Relaxed surfaces of Li6Mg (R-3)

Miller indices refer to the conventional cell with roughly a = 12.7 Å, c = 3.0 Å. A slab's termination, or an adsorbate's site, needn't be the most stable one. Unless it was free, the lattice is the bulk crystal's, which may come from another functional.

A (11-20) slab (12 Li and 2 Mg atoms), relaxed in RPBE:
14
Lattice="3.0369 0 0 1.0123 7.5068 0 0 0 26.4034" pbc="T T F"
Li 1.073 4.733 7.287
Li 0.555 1.672 7.997
Li 3.074 6.662 9.144
Mg 2.247 3.765 9.837
Li 0.868 1.195 10.931
Li 1.079 5.865 11.767
Li 3.041 3.289 12.779
Li 2.021 0.465 13.624
Li 1.958 5.395 14.637
Li 1.157 2.559 15.472
Mg 3.827 7.495 16.566
Li 3 4.598 17.259
Li 1.469 2.082 18.406
Li 1.964 6.527 19.116

A (11-20) slab with H added as an adsorbate (1 H, 24 Li and 4 Mg atoms), relaxed in RPBE with the first 20 atoms held:
29
Lattice="6.0739 0 0 1.0123 7.5068 0 0 0 26.4034" pbc="T T F"
Li 1.073 4.733 6.037
Li 4.11 4.733 6.037
Li 0.555 1.672 6.747
Li 3.592 1.672 6.747
Li 3.074 6.662 7.894
Li 6.111 6.662 7.894
Mg 2.247 3.765 8.587
Mg 5.284 3.765 8.587
Li 0.868 1.195 9.681
Li 3.905 1.195 9.681
Li 1.079 5.865 10.517
Li 4.116 5.865 10.517
Li 3.041 3.289 11.529
Li 6.078 3.289 11.529
Li 2.021 0.465 12.374
Li 5.058 0.465 12.374
Li 1.958 5.395 13.387
Li 4.995 5.395 13.387
Li 1.157 2.559 14.222
Li 4.194 2.559 14.222
Mg 3.942 7.478 15.141
Mg 6.968 7.503 15.313
Li 2.954 4.641 16.024
Li 6.021 4.853 16.137
Li 4.924 2.267 16.955
Li 1.906 1.841 17.409
Li 2.017 6.822 18.014
Li 4.82 7.089 17.981
H 2.318 0.432 18.581

A (11-20) slab with H added as an adsorbate (1 H, 24 Li and 4 Mg atoms), relaxed in RPBE with the first 20 atoms held:
29
Lattice="6.0739 0 0 1.0123 7.5068 0 0 0 26.4034" pbc="T T F"
Li 1.073 4.733 6.037
Li 4.11 4.733 6.037
Li 0.555 1.672 6.747
Li 3.592 1.672 6.747
Li 3.074 6.662 7.894
Li 6.111 6.662 7.894
Mg 2.247 3.765 8.587
Mg 5.284 3.765 8.587
Li 0.868 1.195 9.681
Li 3.905 1.195 9.681
Li 1.079 5.865 10.517
Li 4.116 5.865 10.517
Li 3.041 3.289 11.529
Li 6.078 3.289 11.529
Li 2.021 0.465 12.374
Li 5.058 0.465 12.374
Li 1.958 5.395 13.387
Li 4.995 5.395 13.387
Li 1.157 2.559 14.222
Li 4.194 2.559 14.222
Mg 3.858 7.439 15.293
Mg 6.897 7.495 15.258
H 1.588 3.6 15.652
Li 6.144 4.543 15.894
Li 2.987 4.638 16.035
Li 1.557 2.272 16.878
Li 4.586 1.892 17.227
Li 5.082 6.323 17.781
Li 2.075 6.966 17.841

A (11-20) slab with H added as an adsorbate (1 H, 24 Li and 4 Mg atoms), relaxed in RPBE with the first 20 atoms held:
29
Lattice="6.0739 0 0 1.0123 7.5068 0 0 0 26.4034" pbc="T T F"
Li 1.073 4.733 6.037
Li 4.11 4.733 6.037
Li 0.555 1.672 6.747
Li 3.592 1.672 6.747
Li 3.074 6.662 7.894
Li 6.111 6.662 7.894
Mg 2.247 3.765 8.587
Mg 5.284 3.765 8.587
Li 0.868 1.195 9.681
Li 3.905 1.195 9.681
Li 1.079 5.865 10.517
Li 4.116 5.865 10.517
Li 3.041 3.289 11.529
Li 6.078 3.289 11.529
Li 2.021 0.465 12.374
Li 5.058 0.465 12.374
Li 1.958 5.395 13.387
Li 4.995 5.395 13.387
Li 1.157 2.559 14.222
Li 4.194 2.559 14.222
Mg 5.884 0.039 15.232
Mg 3.86 7.484 15.348
Li 6.207 4.638 15.89
Li 3.172 4.689 16.094
Li 4.689 2.062 17.066
Li 1.57 2.233 17.053
H 3.646 6.11 17.14
Li 2.08 6.661 17.739
Li 5.21 6.54 17.779

A (11-20) slab with OH added as an adsorbate (1 H, 24 Li, 4 Mg and 1 O atoms), relaxed in RPBE with the first 20 atoms held:
30
Lattice="6.0739 0 0 1.0123 7.5068 0 0 0 26.4034" pbc="T T F"
Li 1.073 4.733 6.037
Li 4.11 4.733 6.037
Li 0.555 1.672 6.747
Li 3.592 1.672 6.747
Li 3.074 6.662 7.894
Li 6.111 6.662 7.894
Mg 2.247 3.765 8.587
Mg 5.284 3.765 8.587
Li 0.868 1.195 9.681
Li 3.905 1.195 9.681
Li 1.079 5.865 10.517
Li 4.116 5.865 10.517
Li 3.041 3.289 11.529
Li 6.078 3.289 11.529
Li 2.021 0.465 12.374
Li 5.058 0.465 12.374
Li 1.958 5.395 13.387
Li 4.995 5.395 13.387
Li 1.157 2.559 14.222
Li 4.194 2.559 14.222
Mg 6.982 7.48 15.141
Mg 3.934 7.467 15.286
Li 5.922 4.641 16.043
Li 2.905 4.845 16.172
Li 1.796 2.203 16.914
Li 4.853 1.802 17.503
Li 4.86 6.79 18.101
Li 1.585 7.018 18.06
O 5.17 0.401 18.789
H 5.179 0.667 19.72

A (11-20) slab with OH added as an adsorbate (1 H, 24 Li, 4 Mg and 1 O atoms), relaxed in RPBE with the first 20 atoms held:
30
Lattice="6.0739 0 0 1.0123 7.5068 0 0 0 26.4034" pbc="T T F"
Li 1.073 4.733 6.037
Li 4.11 4.733 6.037
Li 0.555 1.672 6.747
Li 3.592 1.672 6.747
Li 3.074 6.662 7.894
Li 6.111 6.662 7.894
Mg 2.247 3.765 8.587
Mg 5.284 3.765 8.587
Li 0.868 1.195 9.681
Li 3.905 1.195 9.681
Li 1.079 5.865 10.517
Li 4.116 5.865 10.517
Li 3.041 3.289 11.529
Li 6.078 3.289 11.529
Li 2.021 0.465 12.374
Li 5.058 0.465 12.374
Li 1.958 5.395 13.387
Li 4.995 5.395 13.387
Li 1.157 2.559 14.222
Li 4.194 2.559 14.222
Mg 3.896 7.448 15.074
Mg 6.922 7.494 15.377
Li 2.852 4.757 16.042
Li 5.883 4.67 16.16
Li 1.546 2.077 17.21
Li 4.24 2.038 17.26
Li 5.125 6.998 17.925
Li 2.413 7.076 17.967
O 2.815 0.928 18.329
H 2.832 1.254 19.249

A (11-20) slab (24 Li and 4 Mg atoms), relaxed in RPBE with the first 20 atoms held:
28
Lattice="6.0739 0 0 1.0123 7.5068 0 0 0 26.4034" pbc="T T F"
Li 1.073 4.733 6.037
Li 4.11 4.733 6.037
Li 0.555 1.672 6.747
Li 3.592 1.672 6.747
Li 3.074 6.662 7.894
Li 6.111 6.662 7.894
Mg 2.247 3.765 8.587
Mg 5.284 3.765 8.587
Li 0.868 1.195 9.681
Li 3.905 1.195 9.681
Li 1.079 5.865 10.517
Li 4.116 5.865 10.517
Li 3.041 3.289 11.529
Li 6.078 3.289 11.529
Li 2.021 0.465 12.374
Li 5.058 0.465 12.374
Li 1.958 5.395 13.387
Li 4.995 5.395 13.387
Li 1.157 2.559 14.222
Li 4.194 2.559 14.222
Mg 3.833 7.499 15.287
Mg 6.869 7.498 15.285
Li 3.007 4.607 15.982
Li 6.045 4.607 15.982
Li 1.486 2.086 17.11
Li 4.524 2.085 17.112
Li 1.983 6.553 17.82
Li 5.02 6.554 17.818

A (6-4-21) slab with H added as an adsorbate (1 H, 30 Li and 5 Mg atoms), relaxed in RPBE with the first 21 atoms held:
36
Lattice="7.775 0 0 1.515 10.9381 0 0 0 21.463" pbc="T T F"
Li 2.315 0.616 5.785
Li 7.078 10.084 5.816
Li 3.859 3.912 5.88
Li 8.528 5.628 5.944
Li 5.295 7.146 5.949
Li 6.957 2.408 6.018
Mg 2.349 8.48 6.033
Li 4.641 1.477 7.682
Li 1.577 3.04 7.683
Mg 1.545 10.913 7.748
Li 6.158 4.782 7.78
Li 3.086 6.154 7.763
Li 7.712 7.922 7.807
Li 4.647 9.506 7.775
Li 3.907 3.831 9.414
Li 8.518 5.386 9.384
Li 2.286 0.885 9.549
Mg 6.984 2.358 9.482
Li 5.347 7.131 9.464
Li 2.361 8.523 9.499
Li 6.965 10.269 9.579
Li 4.575 9.463 11.108
Mg 6.177 4.747 11.203
Li 3.036 6.165 11.156
Li 7.788 7.791 11.167
Li 1.704 10.928 11.206
Li 4.595 1.696 11.33
Li 1.43 3.178 11.381
Mg 5.395 7.25 12.904
Li 6.874 10.239 12.904
Li 6.576 2.17 13.021
Li 2.436 8.542 13.009
Li 2.807 0.848 13.146
Li 3.864 4.282 13.15
Li 8.368 5.567 13.143
H 4.827 1.147 13.151

A (6-4-21) slab with H added as an adsorbate (1 H, 30 Li and 5 Mg atoms), relaxed in RPBE with the first 21 atoms held:
36
Lattice="7.775 0 0 1.515 10.9381 0 0 0 21.463" pbc="T T F"
Li 2.315 0.616 5.785
Li 7.078 10.084 5.816
Li 3.859 3.912 5.88
Li 8.528 5.628 5.944
Li 5.295 7.146 5.949
Li 6.957 2.408 6.018
Mg 2.349 8.48 6.033
Li 4.641 1.477 7.682
Li 1.577 3.04 7.683
Mg 1.545 10.913 7.748
Li 6.158 4.782 7.78
Li 3.086 6.154 7.763
Li 7.712 7.922 7.807
Li 4.647 9.506 7.775
Li 3.907 3.831 9.414
Li 8.518 5.386 9.384
Li 2.286 0.885 9.549
Mg 6.984 2.358 9.482
Li 5.347 7.131 9.464
Li 2.361 8.523 9.499
Li 6.965 10.269 9.579
Li 3.124 6.2 11.083
Mg 6.022 4.697 11.235
Li 7.754 7.673 11.162
Li 4.667 9.449 11.162
Li 1.541 10.883 11.161
Li 1.59 3.236 11.295
Li 4.757 1.694 11.357
Li 2.383 0.636 12.984
Li 7.427 2.528 13.003
Li 8.489 5.387 12.988
Mg 5.352 7.131 12.958
Li 2.407 8.462 12.957
Li 6.997 10.022 13.016
H 1.43 3.591 13.179
Li 3.451 4.027 13.151

A (6-4-21) slab with OH added as an adsorbate (1 H, 30 Li, 5 Mg and 1 O atoms), relaxed in RPBE with the first 21 atoms held:
37
Lattice="7.775 0 0 1.515 10.9381 0 0 0 21.463" pbc="T T F"
Li 2.315 0.616 5.785
Li 7.078 10.084 5.816
Li 3.859 3.912 5.88
Li 8.528 5.628 5.944
Li 5.295 7.146 5.949
Li 6.957 2.408 6.018
Mg 2.349 8.48 6.033
Li 4.641 1.477 7.682
Li 1.577 3.04 7.683
Mg 1.545 10.913 7.748
Li 6.158 4.782 7.78
Li 3.086 6.154 7.763
Li 7.712 7.922 7.807
Li 4.647 9.506 7.775
Li 3.907 3.831 9.414
Li 8.518 5.386 9.384
Li 2.286 0.885 9.549
Mg 6.984 2.358 9.482
Li 5.347 7.131 9.464
Li 2.361 8.523 9.499
Li 6.965 10.269 9.579
Li 4.595 9.414 11.043
Li 3.042 6.169 11.104
Li 7.784 7.811 11.14
Mg 6.156 4.753 11.219
Li 1.747 10.869 11.155
Li 4.538 1.823 11.441
Li 1.439 3.182 11.4
Li 6.629 2.036 12.941
Mg 5.408 7.284 12.893
Li 2.465 8.47 12.98
Li 6.928 10.205 12.988
Li 2.857 0.603 13.078
Li 8.358 5.623 13.129
Li 3.813 4.542 13.214
O 4.843 1.079 13.316
H 4.72 1.49 14.191

A (6-4-21) slab with OH added as an adsorbate (1 H, 30 Li, 5 Mg and 1 O atoms), relaxed in RPBE with the first 21 atoms held:
37
Lattice="7.775 0 0 1.515 10.9381 0 0 0 21.463" pbc="T T F"
Li 2.315 0.616 5.785
Li 7.078 10.084 5.816
Li 3.859 3.912 5.88
Li 8.528 5.628 5.944
Li 5.295 7.146 5.949
Li 6.957 2.408 6.018
Mg 2.349 8.48 6.033
Li 4.641 1.477 7.682
Li 1.577 3.04 7.683
Mg 1.545 10.913 7.748
Li 6.158 4.782 7.78
Li 3.086 6.154 7.763
Li 7.712 7.922 7.807
Li 4.647 9.506 7.775
Li 3.907 3.831 9.414
Li 8.518 5.386 9.384
Li 2.286 0.885 9.549
Mg 6.984 2.358 9.482
Li 5.347 7.131 9.464
Li 2.361 8.523 9.499
Li 6.965 10.269 9.579
Mg 6.191 4.8 11.105
Li 7.807 7.687 11.077
Li 3.061 6.058 11.206
Li 4.621 9.486 11.189
Li 0.135 0.05 11.287
Li 1.341 3.253 11.312
Li 4.665 1.578 11.418
Mg 5.344 7.085 12.911
Li 7.062 9.703 12.941
Li 6.518 2.423 13.038
Li 2.464 8.523 12.991
Li 2.729 1.097 13.11
Li 8.356 5.635 13.131
Li 3.979 3.885 13.174
O 4.514 2.044 13.42
H 4.688 1.594 14.267

A (6-4-21) slab with OH added as an adsorbate (1 H, 30 Li, 5 Mg and 1 O atoms), relaxed in RPBE with the first 21 atoms held:
37
Lattice="7.775 0 0 1.515 10.9381 0 0 0 21.463" pbc="T T F"
Li 2.315 0.616 5.785
Li 7.078 10.084 5.816
Li 3.859 3.912 5.88
Li 8.528 5.628 5.944
Li 5.295 7.146 5.949
Li 6.957 2.408 6.018
Mg 2.349 8.48 6.033
Li 4.641 1.477 7.682
Li 1.577 3.04 7.683
Mg 1.545 10.913 7.748
Li 6.158 4.782 7.78
Li 3.086 6.154 7.763
Li 7.712 7.922 7.807
Li 4.647 9.506 7.775
Li 3.907 3.831 9.414
Li 8.518 5.386 9.384
Li 2.286 0.885 9.549
Mg 6.984 2.358 9.482
Li 5.347 7.131 9.464
Li 2.361 8.523 9.499
Li 6.965 10.269 9.579
Li 3.058 6.185 11.108
Li 7.737 7.837 11.15
Li 4.57 9.4 11.069
Li 1.616 3.284 11.204
Mg 6.134 4.749 11.194
Li 1.654 10.871 11.18
Li 4.668 1.729 11.641
Li 7.306 2.427 12.876
Mg 5.375 7.208 12.9
Li 2.401 8.463 12.983
Li 2.557 0.739 13.136
Li 8.397 5.589 13.057
Li 6.768 10.206 13.087
Li 3.801 4.44 13.2
O 4.411 0.916 13.388
H 4.658 1.425 14.176

A (6-4-21) slab (30 Li and 5 Mg atoms), relaxed in RPBE with the first 21 atoms held:
35
Lattice="7.775 0 0 1.515 10.9381 0 0 0 21.463" pbc="T T F"
Li 2.315 0.616 5.785
Li 7.078 10.084 5.816
Li 3.859 3.912 5.88
Li 8.528 5.628 5.944
Li 5.295 7.146 5.949
Li 6.957 2.408 6.018
Mg 2.349 8.48 6.033
Li 4.641 1.477 7.682
Li 1.577 3.04 7.683
Mg 1.545 10.913 7.748
Li 6.158 4.782 7.78
Li 3.086 6.154 7.763
Li 7.712 7.922 7.807
Li 4.647 9.506 7.775
Li 3.907 3.831 9.414
Li 8.518 5.386 9.384
Li 2.286 0.885 9.549
Mg 6.984 2.358 9.482
Li 5.347 7.131 9.464
Li 2.361 8.523 9.499
Li 6.965 10.269 9.579
Mg 6.162 4.741 11.206
Li 3.072 6.141 11.179
Li 7.778 7.728 11.15
Li 4.625 9.492 11.189
Li 1.561 10.871 11.175
Li 4.609 1.68 11.285
Li 1.557 3.239 11.276
Li 7.004 2.307 12.943
Mg 5.375 7.163 12.935
Li 2.422 8.504 13.004
Li 6.963 10.037 13.01
Li 2.343 0.796 13.08
Li 8.414 5.56 13.128
Li 3.887 4.093 13.175

A (14-50) slab (18 Li and 3 Mg atoms), relaxed in RPBE with the first 7 atoms held:
21
Lattice="3.0369 0 0 1.0123 19.8611 0 0 0 19.2602" pbc="T T F"
Li 1.896 1.411 9.643
Li 2.908 4.248 9.617
Mg 1.012 7.093 9.63
Li 2.153 9.938 9.643
Li 3.166 12.775 9.617
Li 0.884 15.62 9.63
Li 2.153 18.428 9.63
Li 1.171 2.782 7.211
Li 2.238 5.644 7.247
Li 2.81 17.067 7.17
Li 2.864 8.525 7.25
Li 1.059 11.329 7.27
Li 2.014 14.195 7.342
Mg 4.038 19.853 7.284
Li 1.023 19.853 11.918
Li 0.966 2.857 11.99
Li 2.197 5.662 12.01
Li 2.823 8.542 12.013
Li 0.853 11.404 12.049
Mg 2.036 14.194 11.976
Li 3.264 16.981 12.09

A (14-50) slab with H added as an adsorbate (1 H, 36 Li and 6 Mg atoms), relaxed in RPBE with the first 28 atoms held:
43
Lattice="6.0739 0 0 1.0123 19.8611 0 0 0 19.2602" pbc="T T F"
Li 2.81 17.067 5.92
Li 5.847 17.067 5.92
Li 1.171 2.782 5.961
Li 4.208 2.782 5.961
Li 2.238 5.644 5.997
Li 5.275 5.644 5.997
Li 2.864 8.525 6
Li 5.901 8.525 6
Li 1.059 11.329 6.02
Li 4.096 11.329 6.02
Mg 4.038 19.853 6.034
Mg 7.075 19.853 6.034
Li 2.014 14.195 6.092
Li 5.051 14.195 6.092
Li 1.896 1.411 8.393
Li 4.933 1.411 8.393
Li 2.908 4.248 8.367
Li 5.945 4.248 8.367
Mg 1.012 7.093 8.38
Mg 4.049 7.093 8.38
Li 2.153 9.938 8.393
Li 5.19 9.938 8.393
Li 3.166 12.775 8.367
Li 6.203 12.775 8.367
Li 0.884 15.62 8.38
Li 3.92 15.62 8.38
Li 2.153 18.428 8.38
Li 5.19 18.428 8.38
Li 0.353 0.064 10.716
Li 0.657 2.793 10.737
Li 1.969 5.622 10.734
Mg 2.026 14.134 10.719
Mg 5.076 14.193 10.719
Li 4.201 19.782 10.665
H 1.916 1.349 10.84
Li 3.488 2.65 10.771
Li 4.978 5.466 10.751
Li 5.792 8.398 10.769
Li 2.771 8.486 10.761
Li 0.819 11.338 10.804
Li 3.874 11.379 10.807
Li 3.268 16.902 10.816
Li 6.321 17.045 10.826

A (14-50) slab with H added as an adsorbate (1 H, 36 Li and 6 Mg atoms), relaxed in RPBE with the first 28 atoms held:
43
Lattice="6.0739 0 0 1.0123 19.8611 0 0 0 19.2602" pbc="T T F"
Li 2.81 17.067 5.92
Li 5.847 17.067 5.92
Li 1.171 2.782 5.961
Li 4.208 2.782 5.961
Li 2.238 5.644 5.997
Li 5.275 5.644 5.997
Li 2.864 8.525 6
Li 5.901 8.525 6
Li 1.059 11.329 6.02
Li 4.096 11.329 6.02
Mg 4.038 19.853 6.034
Mg 7.075 19.853 6.034
Li 2.014 14.195 6.092
Li 5.051 14.195 6.092
Li 1.896 1.411 8.393
Li 4.933 1.411 8.393
Li 2.908 4.248 8.367
Li 5.945 4.248 8.367
Mg 1.012 7.093 8.38
Mg 4.049 7.093 8.38
Li 2.153 9.938 8.393
Li 5.19 9.938 8.393
Li 3.166 12.775 8.367
Li 6.203 12.775 8.367
Li 0.884 15.62 8.38
Li 3.92 15.62 8.38
Li 2.153 18.428 8.38
Li 5.19 18.428 8.38
Li 3.101 0.066 10.677
Li 1.098 2.845 10.726
Mg 5.046 14.139 10.718
Mg 2.02 14.182 10.72
Li 1.06 19.856 10.675
Li 4.147 2.993 10.76
Li 2.32 5.737 10.797
Li 5.607 5.806 10.82
Li 2.47 8.418 10.834
Li 5.759 8.489 10.81
Li 3.816 11.301 10.821
Li 0.788 11.412 10.782
Li 3.258 16.995 10.828
Li 6.277 16.954 10.833
H 1.004 7.106 11.19

A (14-50) slab with OH added as an adsorbate (1 H, 36 Li, 6 Mg and 1 O atoms), relaxed in RPBE with the first 28 atoms held:
44
Lattice="6.0739 0 0 1.0123 19.8611 0 0 0 19.2602" pbc="T T F"
Li 2.81 17.067 5.92
Li 5.847 17.067 5.92
Li 1.171 2.782 5.961
Li 4.208 2.782 5.961
Li 2.238 5.644 5.997
Li 5.275 5.644 5.997
Li 2.864 8.525 6
Li 5.901 8.525 6
Li 1.059 11.329 6.02
Li 4.096 11.329 6.02
Mg 4.038 19.853 6.034
Mg 7.075 19.853 6.034
Li 2.014 14.195 6.092
Li 5.051 14.195 6.092
Li 1.896 1.411 8.393
Li 4.933 1.411 8.393
Li 2.908 4.248 8.367
Li 5.945 4.248 8.367
Mg 1.012 7.093 8.38
Mg 4.049 7.093 8.38
Li 2.153 9.938 8.393
Li 5.19 9.938 8.393
Li 3.166 12.775 8.367
Li 6.203 12.775 8.367
Li 0.884 15.62 8.38
Li 3.92 15.62 8.38
Li 2.153 18.428 8.38
Li 5.19 18.428 8.38
Li 3.083 0.039 10.683
Li 2.337 5.725 10.723
Mg 4.953 14.05 10.731
Mg 1.925 14.202 10.693
Li 1.048 19.847 10.685
Li 1.066 2.901 10.757
Li 4.118 2.955 10.758
Li 5.383 5.872 10.769
Li 6.199 16.909 10.818
Li 3.177 16.98 10.815
Li 3.331 8.639 10.938
Li 0.64 8.689 10.958
Li 3.401 11.344 11.024
Li 0.711 11.381 10.993
O 2.021 9.99 11.623
H 2.024 9.971 12.598

A (14-50) slab with OH added as an adsorbate (1 H, 36 Li, 6 Mg and 1 O atoms), relaxed in RPBE with the first 28 atoms held:
44
Lattice="6.0739 0 0 1.0123 19.8611 0 0 0 19.2602" pbc="T T F"
Li 2.81 17.067 5.92
Li 5.847 17.067 5.92
Li 1.171 2.782 5.961
Li 4.208 2.782 5.961
Li 2.238 5.644 5.997
Li 5.275 5.644 5.997
Li 2.864 8.525 6
Li 5.901 8.525 6
Li 1.059 11.329 6.02
Li 4.096 11.329 6.02
Mg 4.038 19.853 6.034
Mg 7.075 19.853 6.034
Li 2.014 14.195 6.092
Li 5.051 14.195 6.092
Li 1.896 1.411 8.393
Li 4.933 1.411 8.393
Li 2.908 4.248 8.367
Li 5.945 4.248 8.367
Mg 1.012 7.093 8.38
Mg 4.049 7.093 8.38
Li 2.153 9.938 8.393
Li 5.19 9.938 8.393
Li 3.166 12.775 8.367
Li 6.203 12.775 8.367
Li 0.884 15.62 8.38
Li 3.92 15.62 8.38
Li 2.153 18.428 8.38
Li 5.19 18.428 8.38
Li 3.11 0.067 10.683
Li 1.123 2.835 10.731
Mg 5.03 14.128 10.718
Mg 2.005 14.172 10.72
Li 1.069 19.852 10.68
Li 4.171 3.006 10.766
Li 3.792 11.292 10.813
Li 0.761 11.414 10.78
Li 6.265 16.948 10.831
Li 3.245 16.991 10.822
Li 2.319 5.776 10.914
Li 5.69 5.818 10.931
Li 2.378 8.41 10.937
Li 5.748 8.448 10.917
O 0.997 7.111 11.643
H 0.998 7.109 12.618

A (14-50) slab with OH added as an adsorbate (1 H, 36 Li, 6 Mg and 1 O atoms), relaxed in RPBE with the first 28 atoms held:
44
Lattice="6.0739 0 0 1.0123 19.8611 0 0 0 19.2602" pbc="T T F"
Li 2.81 17.067 5.92
Li 5.847 17.067 5.92
Li 1.171 2.782 5.961
Li 4.208 2.782 5.961
Li 2.238 5.644 5.997
Li 5.275 5.644 5.997
Li 2.864 8.525 6
Li 5.901 8.525 6
Li 1.059 11.329 6.02
Li 4.096 11.329 6.02
Mg 4.038 19.853 6.034
Mg 7.075 19.853 6.034
Li 2.014 14.195 6.092
Li 5.051 14.195 6.092
Li 1.896 1.411 8.393
Li 4.933 1.411 8.393
Li 2.908 4.248 8.367
Li 5.945 4.248 8.367
Mg 1.012 7.093 8.38
Mg 4.049 7.093 8.38
Li 2.153 9.938 8.393
Li 5.19 9.938 8.393
Li 3.166 12.775 8.367
Li 6.203 12.775 8.367
Li 0.884 15.62 8.38
Li 3.92 15.62 8.38
Li 2.153 18.428 8.38
Li 5.19 18.428 8.38
Li 0.059 0.069 10.644
Li 4.124 19.831 10.634
Li 5.356 5.813 10.673
Li 2.787 8.474 10.747
Mg 2.061 14.208 10.713
Mg 5.096 14.204 10.72
Li 5.835 8.62 10.771
Li 0.872 11.432 10.803
Li 3.895 11.399 10.812
Li 6.332 17.026 10.823
Li 3.295 16.985 10.851
Li 1.17 2.942 11.008
Li 3.959 2.971 10.996
Li 2.335 5.515 11.034
O 2.554 3.85 11.881
H 2.572 3.857 12.851

A (14-50) slab (36 Li and 6 Mg atoms), relaxed in RPBE with the first 28 atoms held:
42
Lattice="6.0739 0 0 1.0123 19.8611 0 0 0 19.2602" pbc="T T F"
Li 2.81 17.067 5.92
Li 5.847 17.067 5.92
Li 1.171 2.782 5.961
Li 4.208 2.782 5.961
Li 2.238 5.644 5.997
Li 5.275 5.644 5.997
Li 2.864 8.525 6
Li 5.901 8.525 6
Li 1.059 11.329 6.02
Li 4.096 11.329 6.02
Mg 4.038 19.853 6.034
Mg 7.075 19.853 6.034
Li 2.014 14.195 6.092
Li 5.051 14.195 6.092
Li 1.896 1.411 8.393
Li 4.933 1.411 8.393
Li 2.908 4.248 8.367
Li 5.945 4.248 8.367
Mg 1.012 7.093 8.38
Mg 4.049 7.093 8.38
Li 2.153 9.938 8.393
Li 5.19 9.938 8.393
Li 3.166 12.775 8.367
Li 6.203 12.775 8.367
Li 0.884 15.62 8.38
Li 3.92 15.62 8.38
Li 2.153 18.428 8.38
Li 5.19 18.428 8.38
Li 0.032 0.013 10.678
Li 3.068 0.012 10.679
Li 2.244 5.686 10.749
Li 5.281 5.686 10.749
Mg 2.056 14.196 10.717
Mg 5.093 14.196 10.716
Li 1.011 2.871 10.756
Li 4.047 2.87 10.756
Li 2.829 8.55 10.762
Li 5.866 8.549 10.761
Li 0.871 11.414 10.81
Li 3.907 11.413 10.811
Li 3.293 16.985 10.834
Li 6.329 16.984 10.832

A (11-20) slab with Li2 beyond the crystal's formula (26 Li and 4 Mg atoms), relaxed in r2SCAN:
30
Lattice="3.0173 0 0 -1.0058 14.9513 0 0 0 30.0263" pbc="T T F"
Li 0.545 3.678 8.249
Li 2.137 0.84 8.828
Li 0.436 8.413 9.111
Li 0.847 12.803 9.782
Li 2.308 5.741 10.084
Li 1.791 2.838 10.735
Li -0.674 10.354 10.977
Mg 0.458 0.07 11.471
Mg 1.134 7.75 11.939
Li 0.403 4.805 12.668
Li 1.028 12.495 12.676
Li 2.155 2.062 13.51
Li -0.19 9.82 13.743
Li 2.479 6.87 14.489
Li -0.222 14.491 14.517
Li 1.227 4.198 15.509
Li 1.544 11.82 15.537
Li 1.196 8.869 16.284
Li 2.874 1.676 16.516
Li -0.023 6.194 17.35
Li 0.602 13.884 17.358
Mg -0.128 10.939 18.088
Mg 1.554 3.668 18.556
Li 1.68 8.336 19.049
Li 0.22 0.9 19.291
Li 1.715 12.948 19.942
Li 0.159 5.886 20.244
Li 0.569 10.276 20.915
Li -0.125 2.898 21.198
Li 1.467 0.06 21.777

A (11-20) slab with Li4 beyond the crystal's formula (16 Li and 2 Mg atoms), relaxed in r2SCAN:
18
Lattice="3.0173 0 0 1.0058 7.4757 0 0 0 30.0263" pbc="T T F"
Li 1.209 6.212 7.259
Li 3.175 3.258 7.948
Li 1.807 0.703 9.062
Li 2.382 5.389 9.81
Li 1.091 2.78 10.845
Mg 1.071 7.465 11.723
Li 2.83 4.86 12.69
Li 1.927 2.109 13.586
Li 2.113 6.966 14.575
Li 0.904 4.248 15.451
Li 3.101 1.629 16.44
Li 3.204 6.353 17.336
Mg 1.946 3.748 18.304
Li 0.92 0.958 19.182
Li 3.653 5.825 20.217
Li 3.222 3.035 20.964
Li 1.854 0.48 22.079
Li 1.808 5.002 22.767

A (11-20) slab with Li2 beyond the crystal's formula (14 Li and 2 Mg atoms), relaxed in r2SCAN:
16
Lattice="3.0173 0 0 1.0058 7.4757 0 0 0 28.1996" pbc="T T F"
Li 2.418 7.195 7.23
Li 1.146 4.351 7.965
Li 3.18 1.742 9.059
Li 3.425 6.441 9.82
Mg 2.094 3.854 10.839
Li 1.113 1.073 11.722
Li 0.863 5.936 12.712
Li 3.222 3.17 13.571
Li 1.807 0.567 14.629
Li 2.154 5.277 15.487
Li 0.898 2.665 16.478
Mg 3.941 7.359 17.36
Li 2.61 4.772 18.38
Li 1.848 1.996 19.141
Li 1.871 6.863 20.235
Li 0.599 4.018 20.97

A (11-20) slab with Li4Mg beyond the crystal's formula (22 Li and 4 Mg atoms), relaxed in r2SCAN:
26
Lattice="3.0173 0 0 -1.0058 14.9513 0 0 0 26.3368" pbc="T T F"
Li 1.067 4.936 7.398
Li 1.529 9.081 8.025
Li 0.423 1.916 8.114
Li 1.458 13.827 8.817
Li -0.043 6.731 9.274
Mg 0.085 11.195 9.8
Mg 2.146 3.907 9.98
Li 1.227 0.996 10.703
Li 1.692 8.762 10.949
Li 1.983 13.264 11.657
Li 0.862 5.973 11.872
Li 0.376 3.108 12.625
Li 0.812 10.797 12.79
Li 2.205 0.416 13.547
Li -0.376 8.106 13.711
Li 2.155 5.24 14.465
Li 0.029 12.901 14.68
Li 1.325 2.452 15.388
Li 1.79 10.218 15.634
Mg 0.871 7.306 16.356
Mg 2.932 0.019 16.537
Li 0.043 4.482 17.063
Li 0.554 12.338 17.52
Li -0.423 9.297 18.223
Li 1.489 2.132 18.312
Li 1.95 6.278 18.939

A (11-20) slab with Li6 beyond the crystal's formula (12 Li and 1 Mg atoms), relaxed in r2SCAN:
13
Lattice="3.0173 0 0 1.0058 7.4757 0 0 0 25.4416" pbc="T T F"
Li 3.091 4.904 7.269
Li 2.019 2.102 8.097
Li 1.866 6.926 9.096
Li 0.91 4.221 9.917
Li 3.111 1.61 10.874
Li 3.122 6.391 11.8
Mg 2.012 3.738 12.721
Li 0.901 1.084 13.641
Li 0.912 5.866 14.567
Li 3.114 3.255 15.524
Li 2.157 0.549 16.346
Li 2.004 5.374 17.344
Li 0.932 2.572 18.172

A (11-20) slab with Li8 beyond the crystal's formula (14 Li and 1 Mg atoms), relaxed in r2SCAN:
15
Lattice="3.0173 0 0 1.0058 7.4757 0 0 0 27.2682" pbc="T T F"
Li 0.235 0.261 7.271
Li 3.194 4.836 8.011
Li 1.944 2.233 9.146
Li 2.136 6.923 9.852
Li 0.83 4.324 10.872
Li 0.222 1.593 11.813
Li 3.108 6.439 12.67
Mg 2.012 3.738 13.634
Li 0.915 1.037 14.598
Li 3.801 5.883 15.455
Li 3.193 3.152 16.397
Li 1.887 0.552 17.416
Li 2.079 5.243 18.123
Li 0.829 2.639 19.257
Li 3.788 7.214 19.998
